Relaxed point defects in Ag2CdGeTe3Se (Cm)

Each is one defect in a periodic cell, named by the atoms that it adds and removes. Nearby atoms may have rearranged, and its site needn't be the most stable one. Unless it was free, the lattice is the bulk crystal's, which may come from another functional.

One interstitial F atom (Ag12Cd6FGe6Se6Te18, charge +1), loosely relaxed in r2SCAN+rVV10:
49
Lattice="-4.2892 -8.8463 6.2321 4.2892 -8.8463 -6.2321 8.7866 -4.4231 6.2556" pbc="T T T"
Se 4.236 -8.907 -4.67
Ge 2.327 -8.838 -3.198
Te 6.503 -11.242 -1.654
Te 2.068 -10.905 -1.644
Te 2.124 -6.778 -1.633
Ag 4.591 -15.416 -0.06
Ag 4.239 -11.321 -0.061
Ag 0.08 -15.65 0.024
Ag 8.653 -10.812 -0.039
Ag 4.298 -6.562 -0.005
Te 4.589 -8.95 1.314
Te 4.715 -17.725 1.441
Te 0.233 -13.305 1.449
Te 9.028 -13.118 1.462
Te 0.336 -4.553 1.47
Se 4.337 -4.426 1.48
Se 4.322 -13.342 1.556
Se -0.104 -8.895 1.617
Se 8.611 -8.812 1.638
Cd 2.23 -8.973 2.922
Cd 2.287 -17.732 2.963
Ge 2.362 -13.355 2.976
Cd 6.611 -13.265 3.006
Ge -2.052 -8.862 3.047
Ge 6.602 -8.941 2.951
Ge 2.467 -4.438 2.999
Ge 6.764 -17.662 3.066
Cd -2.035 -4.437 3.078
F 8.127 -6.29 3.394
Te 2.133 -11.278 4.54
Te 6.456 -6.659 4.452
Te 2.549 -6.597 4.522
Te 6.521 -15.594 4.613
Te 2.223 -15.398 4.576
Te 6.537 -10.911 4.611
Te 6.662 -19.715 4.665
Te -2.286 -10.91 4.699
Te -1.986 -6.798 4.651
Ag 4.246 -10.775 6.135
Ag -0.061 -11.148 6.206
Ag 4.319 -15.525 6.343
Ag 8.647 -15.402 6.308
Ag 8.696 -11.291 6.25
Ag 8.49 -6.657 6.382
Ag 4.354 -6.666 6.549
Te 4.788 -13.105 7.551
Se 4.451 -8.877 7.881
Cd 2.352 -12.915 8.977
Cd 6.649 -17.65 9.323

One interstitial F atom (Ag12Cd6FGe6Se6Te18, atomic moments summing to 0.7 μB), loosely relaxed in r2SCAN+rVV10:
49
Lattice="-4.2892 -8.8463 6.2321 4.2892 -8.8463 -6.2321 8.7866 -4.4231 6.2556" pbc="T T T"
Se 4.347 -8.856 -4.398
Ge 2.32 -8.861 -3.129
Te 6.515 -11.252 -1.566
Te 2.057 -10.957 -1.605
Te 2.085 -6.782 -1.57
Ag 4.171 -15.287 -0.051
Ag 4.237 -11.263 -0.015
Ag 8.712 -10.94 0.036
Ag 4.231 -6.47 0.105
Te 4.601 -17.622 1.379
Te 0.244 -13.39 1.406
Te 9.103 -13.284 1.41
Te 4.628 -8.905 1.375
Te 0.256 -4.31 1.383
Se 4.296 -13.287 1.615
Se 8.666 -8.881 1.611
Se -0.052 -8.84 1.597
Se 4.357 -4.407 1.681
Cd 6.704 -13.258 2.94
Ge 6.696 -17.535 2.959
Ge 2.345 -13.309 3.03
Ge 6.691 -8.991 2.993
Cd 2.282 -8.866 3.002
Ge -1.992 -8.849 3.035
Ge 2.356 -4.411 3.002
Cd 2.395 -17.688 3.183
Te 6.507 -19.564 4.483
Te 6.502 -6.947 4.499
Te 6.553 -15.526 4.589
Te 2.106 -11.222 4.58
Te 6.511 -11.007 4.608
Te -2.222 -10.913 4.618
Te -2.277 -6.763 4.567
Te 2.136 -6.49 4.568
Te 2.182 -15.308 4.692
F 7.628 -4.402 5.313
Ag 4.262 -10.937 6.247
Ag 4.328 -6.742 6.182
Ag 8.54 -20.182 6.312
Ag 4.376 -15.63 6.299
Ag -0.084 -11.201 6.316
Ag 8.638 -11.142 6.34
Ag 8.561 -6.357 6.284
Ag 8.647 -15.407 6.371
Te 4.741 -13.266 7.672
Se 4.344 -8.809 7.766
Cd 6.652 -8.841 9.212
Cd 6.679 -17.707 9.301
Cd 2.482 -13.26 9.392

One interstitial C atom (Ag12CCd6Ge6Se6Te18, charge +2), loosely relaxed in r2SCAN+rVV10:
49
Lattice="-4.2892 -8.8463 6.2321 4.2892 -8.8463 -6.2321 8.7866 -4.4231 6.2556" pbc="T T T"
C 3.561 -9.208 -4.494
Te 6.42 -11.268 -1.599
Te 2.063 -11.079 -1.637
Te 2.018 -6.958 -1.614
Ag 8.6 -10.956 0.039
Ag 4.178 -6.5 -0.019
Ag 4.189 -11.046 0.076
Ag -0.045 -1.627 0.145
Ag 4.376 -15.335 0.175
Te 0.384 -4.232 1.314
Te 8.85 -13.33 1.391
Se 0.72 -17.091 1.516
Te 0.159 -13.252 1.53
Te 4.642 -8.76 1.486
Se 4.247 -13.193 1.572
Se -0.121 -8.889 1.555
Se 8.628 -8.872 1.597
Se 4.343 -4.434 1.576
Ge 6.858 -17.701 2.991
Ge 10.846 -13.459 3.039
Ge 2.335 -13.282 3.01
Cd 6.532 -13.235 3.033
Cd 2.202 -8.884 2.963
Ge 2.411 -4.439 2.985
Cd 10.837 -9.003 3.107
Ge 6.732 -8.832 3.081
Cd 3.029 -17.782 3.457
Te -1.92 -6.814 4.502
Te 2.147 -6.515 4.525
Te 6.532 -19.753 4.589
Te 6.51 -15.64 4.557
Te 2.129 -15.374 4.585
Te 2.122 -11.225 4.575
Te -2.283 -10.975 4.601
Te 6.548 -10.899 4.641
Te 6.605 -6.736 4.702
Ag 8.879 -19.631 5.891
Ag 4.308 -15.661 6.247
Ag 8.627 -15.387 6.25
Ag -0.1 -11.248 6.205
Ag 4.28 -10.949 6.206
Ag 4.281 -6.825 6.187
Ag 8.633 -11.11 6.406
Te 4.66 -13.294 7.612
Te 0.534 -8.908 7.583
Se 4.473 -8.888 7.778
Cd 6.796 -8.913 9.124
Ge 6.716 -13.339 9.228
Cd 2.347 -13.28 9.253

One interstitial C atom (Ag12CCd6Ge6Se6Te18, charge +4), loosely relaxed in r2SCAN+rVV10:
49
Lattice="-4.2892 -8.8463 6.2321 4.2892 -8.8463 -6.2321 8.7866 -4.4231 6.2556" pbc="T T T"
Se 4.239 -8.672 -4.604
Ge 2.274 -8.803 -3.242
Te 6.419 -11.198 -1.669
Te 1.838 -6.786 -1.668
Te 2.053 -10.841 -1.628
Ag 4.163 -6.178 -0.627
Ag 4.166 -11.569 -0.206
Ag 8.503 -10.979 0.014
Ag 4.169 -15.424 0.196
Ag 0.315 -2.086 0.601
Te 9.052 -13.313 1.342
Te 0.341 -13.311 1.421
Te 4.617 -17.798 1.477
Te 4.747 -8.384 1.47
Te 0.266 -4.592 1.476
Se 4.365 -13.266 1.645
Se 8.789 -8.973 1.619
Se -0.043 -8.916 1.652
Se 4.569 -4.948 1.789
C 5.203 -6.56 2.416
Cd 2.238 -17.622 3.033
Ge 6.747 -17.603 3.005
Cd -1.942 -13.302 3.046
Ge 2.396 -13.29 3.016
Cd 6.746 -13.204 2.977
Ge 6.885 -9.065 3.026
Cd 2.215 -8.868 3.054
Ge -1.992 -8.844 3.055
Ge 2.256 -4.546 3.17
Te 6.354 -6.648 4.139
Te -2.484 -10.958 4.541
Te 6.616 -15.534 4.554
Te 2.276 -11.223 4.588
Te -2.14 -6.753 4.596
Te 6.49 -19.589 4.674
Te 2.356 -15.314 4.67
Te 6.394 -10.954 4.674
Te 2.097 -6.59 4.746
Ag -0.103 -10.814 5.755
Ag 8.7 -19.999 6.171
Ag 4.391 -6.8 6.176
Ag 4.513 -15.826 6.263
Ag 8.668 -15.401 6.344
Ag 8.494 -11.327 6.335
Ag 4.226 -10.992 6.469
Te 4.875 -13.393 7.546
Se 4.401 -8.835 7.83
Cd 2.73 -12.724 9.123
Cd 6.655 -8.788 9.304

One interstitial C atom (Ag12CCd6Ge6Se6Te18), loosely relaxed in r2SCAN+rVV10:
49
Lattice="-4.2892 -8.8463 6.2321 4.2892 -8.8463 -6.2321 8.7866 -4.4231 6.2556" pbc="T T T"
C 4.05 -8.997 -4.246
Cd 6.073 -8.886 -3.269
Ge 2.36 -9.047 -3.187
Te 6.581 -11.183 -1.589
Te 2.16 -11.071 -1.567
Te 2.2 -6.963 -1.579
Ag 4.373 -11.185 0.047
Ag 8.738 -10.923 0.088
Ag 4.334 -6.466 0.09
Ag 4.444 -15.329 0.214
Se 12.571 -12.894 0.299
Ag 0.034 -2.059 0.337
Te 4.401 -17.692 1.525
Te 9.008 -13.27 1.506
Te 4.633 -8.834 1.482
Te 0.302 -4.442 1.46
Te 0.23 -13.337 1.56
Se -0.097 -8.942 1.554
Se 4.294 -4.387 1.633
Se 4.326 -13.218 1.674
Se 8.659 -8.856 1.658
Ge 6.577 -17.616 2.968
Ge -2.037 -8.937 2.984
Cd 2.207 -8.876 3.002
Ge 2.372 -13.315 3.078
Cd 6.672 -13.251 3.084
Cd 10.908 -9.021 3.142
Ge 6.713 -8.863 3.08
Ge 2.375 -4.409 3.09
Te -1.721 -6.763 4.372
Te 6.591 -19.657 4.555
Te 6.55 -15.615 4.622
Te 2.202 -15.408 4.606
Te 2.168 -11.227 4.615
Te -2.185 -10.99 4.595
Te 2.241 -6.514 4.608
Te 6.571 -10.905 4.678
Te 6.688 -6.804 4.669
Ag 9.102 -19.305 5.613
Ag 4.429 -6.675 6.213
Ag 4.347 -15.643 6.287
Ag 8.709 -15.479 6.291
Ag 8.754 -11.233 6.291
Ag -0.03 -11.145 6.275
Ag 4.318 -10.935 6.27
Te 4.645 -13.279 7.685
Se 4.227 -8.796 7.751
Cd 6.536 -8.826 9.133
Cd 2.296 -13.277 9.319

One interstitial C atom (Ag12CCd6Ge6Se6Te18, charge -2), loosely relaxed in r2SCAN+rVV10:
49
Lattice="-4.2892 -8.8463 6.2321 4.2892 -8.8463 -6.2321 8.7866 -4.4231 6.2556" pbc="T T T"
C 3.957 -9.116 -4.309
Cd 5.952 -8.818 -3.381
Ge 2.376 -9.061 -3.219
Te 6.596 -11.166 -1.657
Te 2.173 -11.08 -1.599
Te 2.178 -6.894 -1.638
Ag 0.451 -15.061 -0.454
Ag 4.406 -11.236 -0.006
Ag -0.017 -11.052 0.083
Ag 8.743 -11.005 0.078
Ag 4.312 -6.503 0.054
Ag 4.414 -15.31 0.189
Se 12.41 -12.965 0.172
Ag 0.368 -2.075 0.747
Te 0.39 -4.622 1.401
Te 4.223 -17.692 1.453
Te 4.526 -8.878 1.454
Te 0.214 -13.341 1.588
Te 8.952 -13.307 1.556
Se -0.077 -8.909 1.552
Se 8.588 -8.868 1.574
Se 4.302 -13.222 1.702
Se 4.345 -4.451 1.693
Ge 6.504 -17.629 2.931
Ge -2.029 -8.909 3.004
Ge 6.644 -8.784 3.046
Ge 2.345 -13.308 3.114
Cd 10.808 -8.965 3.105
Cd 2.171 -8.857 3.057
Ge 2.382 -4.462 3.109
Cd 6.632 -13.291 3.155
Te -1.704 -6.667 4.291
Te 2.227 -15.41 4.627
Te -2.256 -10.989 4.607
Te 6.482 -10.877 4.625
Te 6.689 -19.589 4.661
Te 6.575 -15.639 4.684
Te 2.12 -11.224 4.665
Te 6.951 -6.758 4.657
Te 2.318 -6.528 4.698
Ag 8.691 -11.363 6.108
Ag 4.668 -6.621 6.078
Ag 4.379 -15.541 6.346
Ag -0.114 -11.227 6.31
Ag 4.285 -10.828 6.289
Te 4.635 -13.166 7.712
Se 4.243 -8.683 7.721
Cd 6.579 -8.765 8.991
Cd 2.319 -13.19 9.433

One interstitial C atom (Ag12CCd6Ge6Se6Te18, charge -1, atomic moments summing to 0.6 μB), loosely relaxed in r2SCAN+rVV10:
49
Lattice="-4.2892 -8.8463 6.2321 4.2892 -8.8463 -6.2321 8.7866 -4.4231 6.2556" pbc="T T T"
C 4.005 -9.074 -4.271
Cd 6.02 -8.868 -3.307
Ge 2.372 -9.045 -3.194
Te 6.588 -11.193 -1.622
Te 2.152 -11.071 -1.577
Te 2.183 -6.922 -1.601
Ag 0.378 -15.006 -0.522
Ag 4.383 -11.214 0.012
Ag 8.744 -10.961 0.071
Ag 4.329 -6.487 0.072
Ag 4.421 -15.335 0.192
Se 12.459 -12.92 0.247
Ag 0.312 -2.005 0.619
Te 0.334 -4.515 1.449
Te 4.353 -17.7 1.505
Te 8.981 -13.286 1.534
Te 4.574 -8.862 1.457
Te 0.22 -13.313 1.557
Se -0.088 -8.92 1.551
Se 8.614 -8.872 1.62
Se 4.305 -13.228 1.674
Se 4.309 -4.421 1.663
Ge 6.552 -17.609 2.954
Ge -2.029 -8.924 2.995
Cd 2.192 -8.88 3.022
Ge 2.349 -13.311 3.083
Cd 6.648 -13.255 3.094
Cd 10.866 -8.997 3.11
Ge 6.663 -8.818 3.064
Ge 2.375 -4.455 3.104
Te -1.719 -6.715 4.329
Te 6.636 -19.611 4.579
Te 6.544 -15.614 4.632
Te 2.211 -15.409 4.608
Te 2.144 -11.233 4.639
Te -2.221 -10.995 4.596
Te 6.518 -10.889 4.65
Te 6.873 -6.791 4.674
Te 2.286 -6.538 4.659
Ag 4.583 -6.636 6.116
Ag 8.717 -11.276 6.205
Ag 4.35 -15.607 6.317
Ag 8.718 -15.453 6.294
Ag -0.076 -11.186 6.29
Ag 4.299 -10.891 6.288
Te 4.643 -13.236 7.699
Se 4.214 -8.735 7.727
Cd 6.532 -8.791 9.077
Cd 2.299 -13.248 9.377

One interstitial C atom (Ag12CCd6Ge6Se6Te18, charge +1, atomic moments summing to 0.7 μB), loosely relaxed in r2SCAN+rVV10:
49
Lattice="-4.2892 -8.8463 6.2321 4.2892 -8.8463 -6.2321 8.7866 -4.4231 6.2556" pbc="T T T"
C 3.679 -9.173 -4.462
Te 6.404 -11.253 -1.667
Te 2.012 -11.012 -1.662
Te 2.136 -6.871 -1.653
Ag 4.161 -11.136 0.009
Ag 8.557 -10.956 0.013
Ag 4.291 -6.533 0.015
Ag 4.321 -15.392 0.139
Te 0.379 -4.369 1.315
Te 8.853 -13.317 1.393
Te 4.65 -8.852 1.441
Te 0.183 -13.137 1.482
Se 4.259 -13.245 1.556
Se 8.657 -8.904 1.618
Se -0.076 -8.83 1.594
Se 4.372 -4.433 1.569
Se 0.639 -16.751 1.851
Cd -1.968 -4.461 2.918
Ge 6.872 -17.725 2.979
Ge 10.905 -13.391 3.004
Ge 2.336 -13.29 2.989
Cd 6.542 -13.275 3.017
Ge -2.025 -8.897 3.012
Cd 2.252 -8.906 2.988
Ge 2.425 -4.462 2.968
Ge 6.723 -8.878 3.053
Cd 2.956 -17.817 3.235
Cd 10.906 -8.847 3.151
Te -2.006 -6.784 4.532
Te 2.145 -6.518 4.53
Te 6.505 -19.778 4.568
Te 6.476 -15.67 4.552
Te 2.229 -15.395 4.585
Te 2.129 -11.257 4.593
Te 6.528 -10.941 4.621
Te 6.573 -6.802 4.641
Te -2.412 -10.875 4.674
Ag 8.795 -19.653 5.959
Ag -0.178 -11.309 6.115
Ag 8.572 -15.257 6.229
Ag 8.71 -11.198 6.234
Ag 4.284 -10.91 6.219
Ag 4.286 -6.807 6.179
Ag 4.338 -15.643 6.344
Ag 8.447 -6.284 6.644
Te 0.61 -8.963 7.502
Te 4.712 -13.252 7.629
Se 4.508 -8.86 7.793
Cd 2.381 -13.321 9.253

One interstitial C atom (Ag12CCd6Ge6Se6Te18, charge +3, atomic moments summing to 0.6 μB), loosely relaxed in r2SCAN+rVV10:
49
Lattice="-4.2892 -8.8463 6.2321 4.2892 -8.8463 -6.2321 8.7866 -4.4231 6.2556" pbc="T T T"
Se 4.253 -8.635 -4.615
Ge 2.3 -8.824 -3.235
Te 6.41 -11.195 -1.671
Te 1.833 -6.803 -1.663
Te 2.012 -10.844 -1.625
Ag 4.127 -6.076 -0.606
Ag 4.132 -11.565 -0.211
Ag 8.474 -11.052 0.046
Ag 4.207 -15.407 0.204
Ag 0.294 -2.062 0.595
Te 9.076 -13.354 1.361
Te 0.366 -13.306 1.406
Te 4.612 -17.802 1.463
Te 4.731 -8.38 1.478
Te 0.274 -4.577 1.455
Se 4.403 -13.241 1.648
Se 8.824 -8.988 1.574
Se -0.012 -8.921 1.658
Se 4.553 -4.891 1.79
C 5.175 -6.527 2.427
Cd 2.246 -17.631 3.043
Ge 6.746 -17.628 3.001
Cd -1.924 -13.33 3.035
Ge 2.423 -13.274 3.006
Cd 6.782 -13.238 2.999
Ge 6.919 -9.028 2.978
Cd 2.251 -8.864 3.078
Ge -1.965 -8.847 3.053
Ge 2.281 -4.522 3.144
Cd -2.103 -4.375 3.08
Te 6.381 -6.651 4.164
Te -2.5 -10.972 4.518
Te 6.552 -15.575 4.559
Te 2.304 -15.299 4.64
Te 2.232 -11.225 4.608
Te 6.391 -10.927 4.624
Te -2.116 -6.776 4.606
Te 6.448 -19.608 4.665
Te 2.138 -6.556 4.73
Ag -0.149 -10.885 5.816
Ag 8.68 -19.979 6.121
Ag 4.431 -6.837 6.174
Ag 4.425 -15.793 6.283
Ag 8.454 -11.331 6.336
Ag 8.589 -15.402 6.354
Ag 4.212 -10.979 6.453
Te 4.92 -13.363 7.518
Se 4.422 -8.843 7.843
Cd 2.803 -12.793 9.186
